Relaxed structures from a DFT study of Mg on Al's site at the top of the slip by [001] on (110) in RuAl (Pm-3m)

They can include metastable forms and reference structures, such as a clean host or a free molecule. Learned potentials proposed many of the starting structures, and made any amorphous part.

A guest at one site (Al59MgRu60, net moment 4.3 μB), relaxed in r2SCAN with the slip held:
120
Lattice="0 8.4377 0 -8.9495 0 0 -1.4916 0 21.4073" pbc="T T T"
Al -7.458 0 1.016
Al -4.474 0 1.017
Al -1.493 0 1.018
Ru -8.95 2.109 1.04
Ru -5.966 2.109 1.039
Ru -2.983 2.11 1.04
Al -7.458 4.219 1.013
Al -4.475 4.219 1.013
Al -1.492 4.219 1.014
Ru -8.95 6.329 1.04
Ru -5.966 6.329 1.039
Ru -2.983 6.328 1.04
Ru -8.95 0 3.119
Ru -5.965 0 3.119
Ru -2.982 0 3.122
Ru -8.948 4.219 3.116
Ru -5.967 4.219 3.116
Ru -2.983 4.219 3.116
Al -7.458 2.109 3.153
Al -4.477 2.109 3.156
Al -1.491 2.109 3.156
Al -7.458 6.329 3.153
Al -4.477 6.329 3.156
Al -1.491 6.328 3.156
Al -7.457 0 5.218
Al -4.477 0 5.227
Al -1.489 0 5.227
Al -7.457 4.219 5.221
Al -4.477 4.219 5.215
Al -1.489 4.219 5.214
Ru -8.944 2.111 5.264
Ru -5.972 2.111 5.265
Ru -2.984 2.109 5.26
Ru -8.944 6.327 5.264
Ru -5.972 6.327 5.265
Ru -2.984 6.328 5.26
Ru -8.953 0 7.312
Ru -5.962 0 7.313
Ru -2.983 0 7.333
Ru -8.952 4.219 7.323
Ru -5.963 4.219 7.323
Ru -2.982 4.219 7.317
Al -7.458 2.105 7.412
Al -4.474 2.108 7.374
Al -1.493 2.107 7.372
Al -7.458 6.333 7.412
Al -4.474 6.33 7.374
Al -1.493 6.331 7.372
Al -4.489 0 9.293
Al -1.476 0 9.293
Al -7.457 4.219 9.292
Al -4.449 4.219 9.293
Al -1.517 4.219 9.293
Mg -7.459 0 9.419
Ru -2.982 2.098 9.61
Ru -9.007 2.17 9.608
Ru -5.91 2.169 9.61
Ru -9.007 6.268 9.608
Ru -5.91 6.268 9.61
Ru -2.982 6.34 9.61
Ru -4.487 0 11.736
Ru -1.479 0 11.736
Ru -7.459 4.219 11.738
Ru -4.48 4.219 11.742
Ru -1.487 4.219 11.743
Ru -7.455 0 11.916
Al -8.945 2.107 12.054
Al -5.971 2.109 12.055
Al -2.984 2.106 12.054
Al -8.945 6.331 12.054
Al -5.971 6.329 12.055
Al -2.984 6.332 12.054
Al -8.963 0 14.004
Al -5.95 0 14.005
Al -2.983 0 13.967
Ru -7.459 2.114 14.039
Ru -4.473 2.114 14.025
Ru -1.494 2.113 14.025
Al -8.947 4.219 13.969
Al -5.968 4.219 13.969
Al -2.983 4.219 13.968
Ru -7.459 6.324 14.039
Ru -4.473 6.324 14.025
Ru -1.494 6.325 14.025
Ru -7.457 0 16.107
Ru -4.467 0 16.1
Ru -1.498 0 16.099
Al -8.953 2.108 16.138
Al -5.964 2.108 16.138
Al -2.984 2.112 16.135
Ru -7.457 4.219 16.094
Ru -4.476 4.219 16.091
Ru -1.49 4.219 16.092
Al -8.953 6.33 16.138
Al -5.964 6.33 16.138
Al -2.984 6.325 16.135
Al -8.953 0 18.207
Al -5.962 0 18.207
Al -2.982 0 18.209
Ru -7.459 2.109 18.24
Ru -4.475 2.11 18.241
Ru -1.492 2.111 18.241
Al -8.95 4.219 18.203
Al -5.965 4.219 18.203
Al -2.984 4.219 18.2
Ru -7.459 6.329 18.24
Ru -4.475 6.327 18.241
Ru -1.492 6.327 18.241
Ru -7.458 0 20.32
Ru -4.475 0 20.322
Ru -1.492 0 20.322
Al -8.95 2.109 20.344
Al -5.965 2.109 20.343
Al -2.983 2.11 20.344
Ru -7.458 4.219 20.318
Ru -4.475 4.219 20.319
Ru -1.492 4.219 20.319
Al -8.95 6.328 20.344
Al -5.965 6.329 20.343
Al -2.983 6.328 20.344

A guest at one site (Al59MgRu60, net moment 4.6 μB), relaxed in r2SCAN with the slip held:
120
Lattice="0 8.4377 0 -8.9495 0 0 -1.4916 0 21.4073" pbc="T T T"
Al -7.458 0 1.013
Al -4.475 0 1.012
Al -1.492 0 1.013
Ru -8.95 2.109 1.037
Ru -5.966 2.109 1.037
Ru -2.983 2.109 1.032
Al -7.458 4.219 1.013
Al -4.475 4.219 1.012
Al -1.492 4.219 1.013
Ru -8.949 6.328 1.039
Ru -5.966 6.328 1.039
Ru -2.983 6.328 1.038
Ru -5.966 -0.001 3.116
Al -7.459 2.109 3.148
Al -4.466 2.109 3.145
Al -1.501 2.109 3.145
Ru -8.949 4.22 3.117
Ru -5.966 4.22 3.116
Ru -2.983 4.222 3.114
Ru -8.949 8.437 3.117
Ru -2.983 8.435 3.114
Al -7.458 6.328 3.153
Al -4.476 6.328 3.154
Al -1.491 6.328 3.154
Al -7.457 0.016 5.232
Ru -8.98 2.109 5.229
Ru -5.937 2.109 5.228
Al -7.457 4.203 5.232
Al -4.467 4.224 5.22
Al -1.499 4.225 5.22
Al -4.467 8.432 5.22
Al -1.499 8.432 5.22
Ru -2.983 2.109 5.269
Ru -8.946 6.328 5.258
Ru -5.97 6.328 5.259
Ru -2.984 6.328 5.262
Ru -2.983 0.007 7.339
Ru -2.983 4.212 7.339
Ru -8.97 4.259 7.33
Ru -5.945 4.26 7.33
Ru -8.97 8.398 7.33
Ru -5.945 8.397 7.33
Mg -7.458 2.109 7.392
Al -4.493 2.109 7.388
Al -1.476 2.109 7.389
Al -7.459 6.328 7.391
Al -4.461 6.328 7.388
Al -1.506 6.328 7.387
Al -7.458 0.001 9.299
Al -4.476 0.001 9.309
Al -1.489 0.002 9.31
Al -7.458 4.218 9.299
Al -4.476 4.217 9.309
Al -1.489 4.217 9.31
Ru -2.984 2.109 9.614
Ru -8.952 6.328 9.622
Ru -5.965 6.328 9.622
Ru -2.982 6.328 9.618
Ru -8.96 2.109 9.666
Ru -5.956 2.109 9.665
Ru -7.457 0.003 11.75
Ru -7.457 4.215 11.75
Ru -4.475 0.001 11.753
Ru -1.491 0.001 11.753
Ru -4.475 4.218 11.753
Ru -1.491 4.218 11.753
Al -8.95 2.109 12.082
Al -5.967 2.109 12.081
Al -2.983 2.109 12.06
Al -8.948 6.328 12.062
Al -5.969 6.328 12.062
Al -2.984 6.328 12.06
Ru -7.458 2.109 14.04
Ru -4.472 2.109 14.034
Ru -1.495 2.109 14.034
Al -8.949 4.22 13.976
Al -5.966 4.22 13.977
Al -2.983 4.22 13.975
Ru -7.459 6.328 14.028
Ru -4.476 6.328 14.028
Ru -1.492 6.328 14.027
Al -8.949 8.436 13.976
Al -5.966 8.436 13.977
Al -2.983 8.436 13.975
Ru -7.458 0 16.095
Ru -4.474 0 16.095
Ru -1.491 -0.001 16.094
Al -8.952 2.109 16.142
Al -5.965 2.109 16.142
Al -2.983 2.109 16.142
Ru -7.458 4.219 16.095
Ru -4.474 4.219 16.095
Ru -1.491 4.219 16.094
Al -8.95 6.328 16.137
Al -5.967 6.328 16.137
Al -2.983 6.328 16.136
Al -8.949 0 18.202
Al -5.966 0 18.202
Al -2.982 0 18.202
Ru -7.459 2.109 18.241
Ru -4.475 2.109 18.241
Ru -1.492 2.109 18.242
Al -8.949 4.219 18.202
Al -5.966 4.219 18.202
Al -2.982 4.219 18.202
Ru -7.458 6.328 18.24
Ru -4.475 6.328 18.24
Ru -1.492 6.328 18.24
Ru -7.458 0 20.318
Ru -4.475 -0.001 20.317
Ru -1.492 0 20.318
Al -8.949 2.109 20.343
Al -5.967 2.109 20.341
Al -2.982 2.109 20.342
Ru -7.458 4.219 20.318
Ru -4.475 4.219 20.317
Ru -1.492 4.219 20.318
Al -8.949 6.328 20.342
Al -5.966 6.328 20.343
Al -2.982 6.328 20.343

A guest at one site (Al59MgRu60, net moment 4.6 μB), relaxed in r2SCAN with the slip held:
120
Lattice="0 8.4377 0 -8.9495 0 0 -1.4916 0 21.4073" pbc="T T T"
Al -7.458 0 1.003
Al -4.466 0 1.002
Al -1.501 0 1.003
Ru -8.949 2.111 1.039
Ru -5.967 2.111 1.039
Ru -2.983 2.111 1.035
Al -7.459 4.219 1.011
Al -4.475 4.219 1.011
Al -1.492 4.219 1.011
Ru -8.949 6.327 1.039
Ru -5.967 6.327 1.039
Ru -2.983 6.326 1.035
Ru -8.976 0 3.079
Ru -5.938 0 3.078
Ru -2.984 0 3.123
Ru -8.948 4.219 3.114
Ru -5.968 4.219 3.113
Ru -2.983 4.219 3.115
Al -7.458 2.1 3.17
Al -4.468 2.114 3.153
Al -1.499 2.114 3.152
Al -7.458 6.338 3.17
Al -4.468 6.323 3.153
Al -1.499 6.324 3.152
Mg -7.457 0 5.229
Al -4.491 0 5.228
Al -1.476 0 5.227
Al -7.457 4.219 5.223
Al -4.458 4.219 5.226
Al -1.508 4.219 5.226
Ru -8.98 2.146 5.27
Ru -5.937 2.146 5.271
Ru -2.983 2.102 5.271
Ru -8.98 6.292 5.27
Ru -5.937 6.292 5.271
Ru -2.983 6.335 5.271
Ru -2.982 0 7.338
Ru -8.948 4.219 7.34
Ru -5.966 4.219 7.339
Ru -2.983 4.219 7.345
Ru -8.973 0 7.37
Ru -5.942 0 7.371
Al -7.459 2.098 7.379
Al -4.47 2.111 7.4
Al -1.497 2.112 7.4
Al -7.459 6.34 7.379
Al -4.47 6.326 7.4
Al -1.497 6.326 7.4
Al -7.458 0 9.312
Al -4.467 0 9.317
Al -1.499 0 9.317
Al -7.457 4.219 9.305
Al -4.48 4.219 9.31
Al -1.486 4.219 9.31
Ru -8.946 2.112 9.621
Ru -5.971 2.111 9.622
Ru -2.984 2.113 9.621
Ru -8.946 6.326 9.621
Ru -5.971 6.326 9.622
Ru -2.984 6.324 9.621
Ru -7.459 4.219 11.748
Ru -7.456 0 11.753
Ru -4.474 0 11.756
Ru -1.492 0 11.756
Ru -4.475 4.219 11.752
Ru -1.491 4.219 11.752
Al -8.95 2.109 12.06
Al -5.967 2.11 12.061
Al -2.984 2.11 12.062
Al -8.95 6.329 12.06
Al -5.967 6.328 12.061
Al -2.984 6.327 12.062
Al -8.949 0 13.975
Al -5.966 0 13.975
Al -2.982 0 13.976
Ru -7.459 2.11 14.027
Ru -4.476 2.11 14.028
Ru -1.492 2.11 14.027
Al -8.949 4.219 13.974
Al -5.967 4.219 13.974
Al -2.982 4.219 13.974
Ru -7.459 6.328 14.027
Ru -4.476 6.328 14.028
Ru -1.492 6.328 14.027
Ru -7.458 0 16.092
Ru -4.475 0 16.091
Ru -1.491 0 16.092
Al -8.95 2.109 16.136
Al -5.967 2.11 16.136
Al -2.983 2.109 16.136
Ru -7.458 4.219 16.092
Ru -4.475 4.219 16.092
Ru -1.491 4.219 16.092
Al -8.95 6.328 16.136
Al -5.967 6.328 16.136
Al -2.983 6.328 16.136
Al -8.949 0 18.198
Al -5.967 0 18.197
Al -2.982 0 18.197
Ru -7.459 2.11 18.239
Ru -4.475 2.11 18.238
Ru -1.492 2.109 18.239
Al -8.949 4.219 18.2
Al -5.967 4.219 18.2
Al -2.982 4.219 18.2
Ru -7.459 6.328 18.239
Ru -4.475 6.328 18.238
Ru -1.492 6.328 18.239
Ru -7.458 0 20.313
Ru -4.475 0 20.31
Ru -1.493 0 20.313
Al -8.949 2.11 20.342
Al -5.967 2.11 20.341
Al -2.982 2.11 20.341
Ru -7.459 4.219 20.317
Ru -4.475 4.219 20.315
Ru -1.492 4.219 20.317
Al -8.949 6.328 20.342
Al -5.967 6.328 20.341
Al -2.982 6.328 20.341

A guest at one site (Al59MgRu60, net moment 4.7 μB), relaxed in r2SCAN with the slip held:
120
Lattice="0 8.4377 0 -8.9495 0 0 -1.4916 0 21.4073" pbc="T T T"
Al -7.458 0.013 1.026
Ru -8.979 2.109 1.002
Ru -5.936 2.109 1.003
Ru -2.983 2.109 1.042
Al -7.458 4.205 1.026
Al -4.468 4.224 1.008
Al -1.499 4.224 1.007
Ru -8.947 6.328 1.038
Ru -5.969 6.328 1.037
Ru -2.983 6.328 1.035
Al -4.468 8.432 1.008
Al -1.499 8.433 1.007
Ru -2.983 0.009 3.121
Ru -2.983 4.21 3.121
Ru -8.978 4.256 3.119
Ru -5.937 4.255 3.12
Ru -8.978 8.401 3.119
Ru -5.937 8.401 3.12
Mg -7.458 2.109 3.157
Al -4.492 2.109 3.162
Al -1.474 2.109 3.161
Al -7.458 6.328 3.163
Al -4.458 6.328 3.16
Al -1.509 6.328 3.161
Al -7.458 0.01 5.216
Al -7.458 4.209 5.216
Al -4.468 4.223 5.234
Al -1.498 4.224 5.233
Al -4.468 8.433 5.234
Al -1.498 8.433 5.233
Ru -8.977 2.109 5.314
Ru -5.941 2.109 5.314
Ru -2.983 2.109 5.269
Ru -8.949 6.328 5.276
Ru -5.967 6.328 5.277
Ru -2.983 6.328 5.276
Ru -8.949 4.221 7.34
Ru -5.966 4.221 7.34
Ru -2.983 4.221 7.345
Ru -8.949 8.435 7.34
Ru -5.966 8.435 7.34
Ru -2.983 8.435 7.345
Al -7.459 2.109 7.405
Al -4.467 2.109 7.403
Al -1.501 2.109 7.404
Al -7.459 6.328 7.394
Al -4.475 6.328 7.395
Al -1.491 6.328 7.395
Al -7.457 0 9.308
Al -1.489 -0.001 9.31
Al -7.457 4.218 9.308
Al -4.477 4.22 9.31
Al -1.489 4.22 9.31
Al -4.477 8.437 9.31
Ru -8.95 2.109 9.619
Ru -5.966 2.109 9.62
Ru -2.985 2.109 9.619
Ru -8.947 6.328 9.617
Ru -5.968 6.328 9.616
Ru -2.983 6.328 9.617
Ru -7.458 0 11.749
Ru -7.458 4.219 11.749
Ru -4.474 0 11.75
Ru -1.491 0 11.751
Ru -4.474 4.218 11.75
Ru -1.491 4.219 11.751
Al -8.95 2.109 12.058
Al -5.967 2.109 12.059
Al -2.984 2.109 12.059
Al -8.95 6.328 12.058
Al -5.966 6.328 12.058
Al -2.984 6.328 12.058
Al -8.949 0 13.973
Al -5.966 0 13.973
Al -2.982 0 13.973
Ru -7.459 2.109 14.024
Ru -4.475 2.109 14.025
Ru -1.492 2.109 14.024
Al -8.949 4.219 13.973
Al -5.966 4.219 13.973
Al -2.982 4.219 13.973
Ru -7.459 6.328 14.024
Ru -4.476 6.328 14.025
Ru -1.492 6.328 14.025
Ru -7.458 0 16.09
Ru -4.474 -0.001 16.09
Ru -1.491 0 16.09
Al -8.95 2.109 16.132
Al -5.967 2.109 16.131
Al -2.983 2.109 16.131
Ru -7.458 4.219 16.09
Ru -4.474 4.219 16.09
Ru -1.491 4.219 16.09
Al -8.95 6.328 16.134
Al -5.967 6.328 16.134
Al -2.983 6.328 16.134
Al -8.949 0 18.198
Al -5.967 0 18.197
Al -2.982 0 18.197
Ru -7.458 2.109 18.234
Ru -4.475 2.109 18.231
Ru -1.492 2.109 18.234
Al -8.949 4.219 18.198
Al -5.967 4.219 18.197
Al -2.982 4.219 18.197
Ru -7.459 6.328 18.238
Ru -4.475 6.328 18.237
Ru -1.491 6.328 18.238
Al -8.949 2.109 20.334
Al -5.958 2.109 20.331
Al -2.991 2.109 20.331
Ru -7.459 4.22 20.315
Ru -4.475 4.221 20.311
Ru -1.491 4.22 20.315
Al -8.949 6.328 20.342
Al -5.967 6.328 20.341
Al -2.981 6.328 20.34
Ru -7.459 8.436 20.315
Ru -4.475 8.435 20.311
Ru -1.491 8.436 20.315

A guest at one site (Al59MgRu60, net moment 4.7 μB), relaxed in r2SCAN with the slip held:
120
Lattice="0 8.4377 0 -8.9495 0 0 -1.4916 0 21.4073" pbc="T T T"
Mg -7.458 0 1.019
Al -4.493 0 1.015
Al -1.474 0 1.015
Ru -8.978 2.146 1.044
Ru -5.937 2.146 1.044
Ru -2.983 2.101 1.042
Al -7.458 4.219 1.014
Al -4.459 4.219 1.017
Al -1.508 4.219 1.016
Ru -8.978 6.292 1.044
Ru -5.937 6.292 1.044
Ru -2.983 6.336 1.042
Ru -2.983 0 3.119
Ru -8.946 4.219 3.125
Ru -5.969 4.219 3.125
Ru -2.983 4.219 3.128
Ru -8.98 0 3.161
Ru -5.935 0 3.162
Al -7.458 2.095 3.152
Al -4.468 2.115 3.169
Al -1.499 2.115 3.169
Al -7.458 6.342 3.152
Al -4.468 6.322 3.169
Al -1.499 6.323 3.169
Al -7.458 0 5.236
Al -4.466 0 5.24
Al -1.499 0 5.24
Al -7.458 4.219 5.229
Al -4.476 4.219 5.23
Al -1.49 4.219 5.23
Ru -8.949 2.112 5.274
Ru -5.968 2.111 5.274
Ru -2.983 2.112 5.277
Ru -8.949 6.326 5.274
Ru -5.968 6.326 5.274
Ru -2.983 6.326 5.277
Ru -8.949 0 7.343
Ru -5.966 0 7.343
Ru -2.983 0 7.346
Ru -8.949 4.219 7.34
Ru -5.966 4.219 7.339
Ru -2.983 4.219 7.34
Al -7.459 2.109 7.393
Al -4.476 2.109 7.393
Al -1.491 2.109 7.393
Al -7.459 6.328 7.393
Al -4.476 6.329 7.393
Al -1.491 6.329 7.393
Al -7.458 0 9.308
Al -4.475 0 9.309
Al -1.491 0 9.31
Al -7.458 4.219 9.307
Al -4.474 4.219 9.307
Al -1.492 4.219 9.307
Ru -8.95 2.11 9.615
Ru -5.967 2.11 9.615
Ru -2.983 2.11 9.616
Ru -8.95 6.328 9.615
Ru -5.967 6.328 9.615
Ru -2.983 6.328 9.616
Ru -7.458 0 11.748
Ru -4.475 0 11.749
Ru -1.491 0 11.749
Ru -7.458 4.219 11.748
Ru -4.475 4.219 11.748
Ru -1.492 4.219 11.748
Al -8.95 2.11 12.056
Al -5.966 2.11 12.056
Al -2.984 2.11 12.056
Al -8.95 6.328 12.056
Al -5.966 6.328 12.056
Al -2.984 6.328 12.056
Al -8.949 0 13.97
Al -5.966 0 13.968
Al -2.982 0 13.968
Ru -7.459 2.11 14.023
Ru -4.475 2.11 14.023
Ru -1.492 2.11 14.023
Al -8.949 4.219 13.971
Al -5.966 4.219 13.971
Al -2.983 4.219 13.971
Ru -7.459 6.328 14.023
Ru -4.475 6.328 14.023
Ru -1.492 6.328 14.023
Ru -7.457 0 16.085
Ru -4.474 0 16.083
Ru -1.492 0 16.085
Al -8.95 2.11 16.133
Al -5.968 2.11 16.132
Al -2.982 2.11 16.132
Ru -7.458 4.219 16.089
Ru -4.475 4.219 16.089
Ru -1.491 4.219 16.089
Al -8.95 6.328 16.133
Al -5.968 6.328 16.132
Al -2.982 6.328 16.132
Al -8.949 0 18.187
Al -5.958 0 18.187
Al -2.991 0 18.187
Ru -7.459 2.111 18.238
Ru -4.475 2.112 18.233
Ru -1.491 2.111 18.238
Al -8.949 4.219 18.197
Al -5.966 4.219 18.197
Al -2.983 4.219 18.196
Ru -7.459 6.326 18.238
Ru -4.475 6.326 18.233
Ru -1.491 6.326 18.238
Ru -7.431 0 20.276
Ru -4.475 0 20.319
Ru -1.519 0 20.276
Al -5.96 2.114 20.338
Al -2.989 2.114 20.338
Ru -7.459 4.219 20.313
Ru -4.475 4.219 20.313
Ru -1.492 4.219 20.313
Al -5.96 6.324 20.338
Al -2.989 6.324 20.338
Al -8.949 2.099 20.355
Al -8.949 6.339 20.355
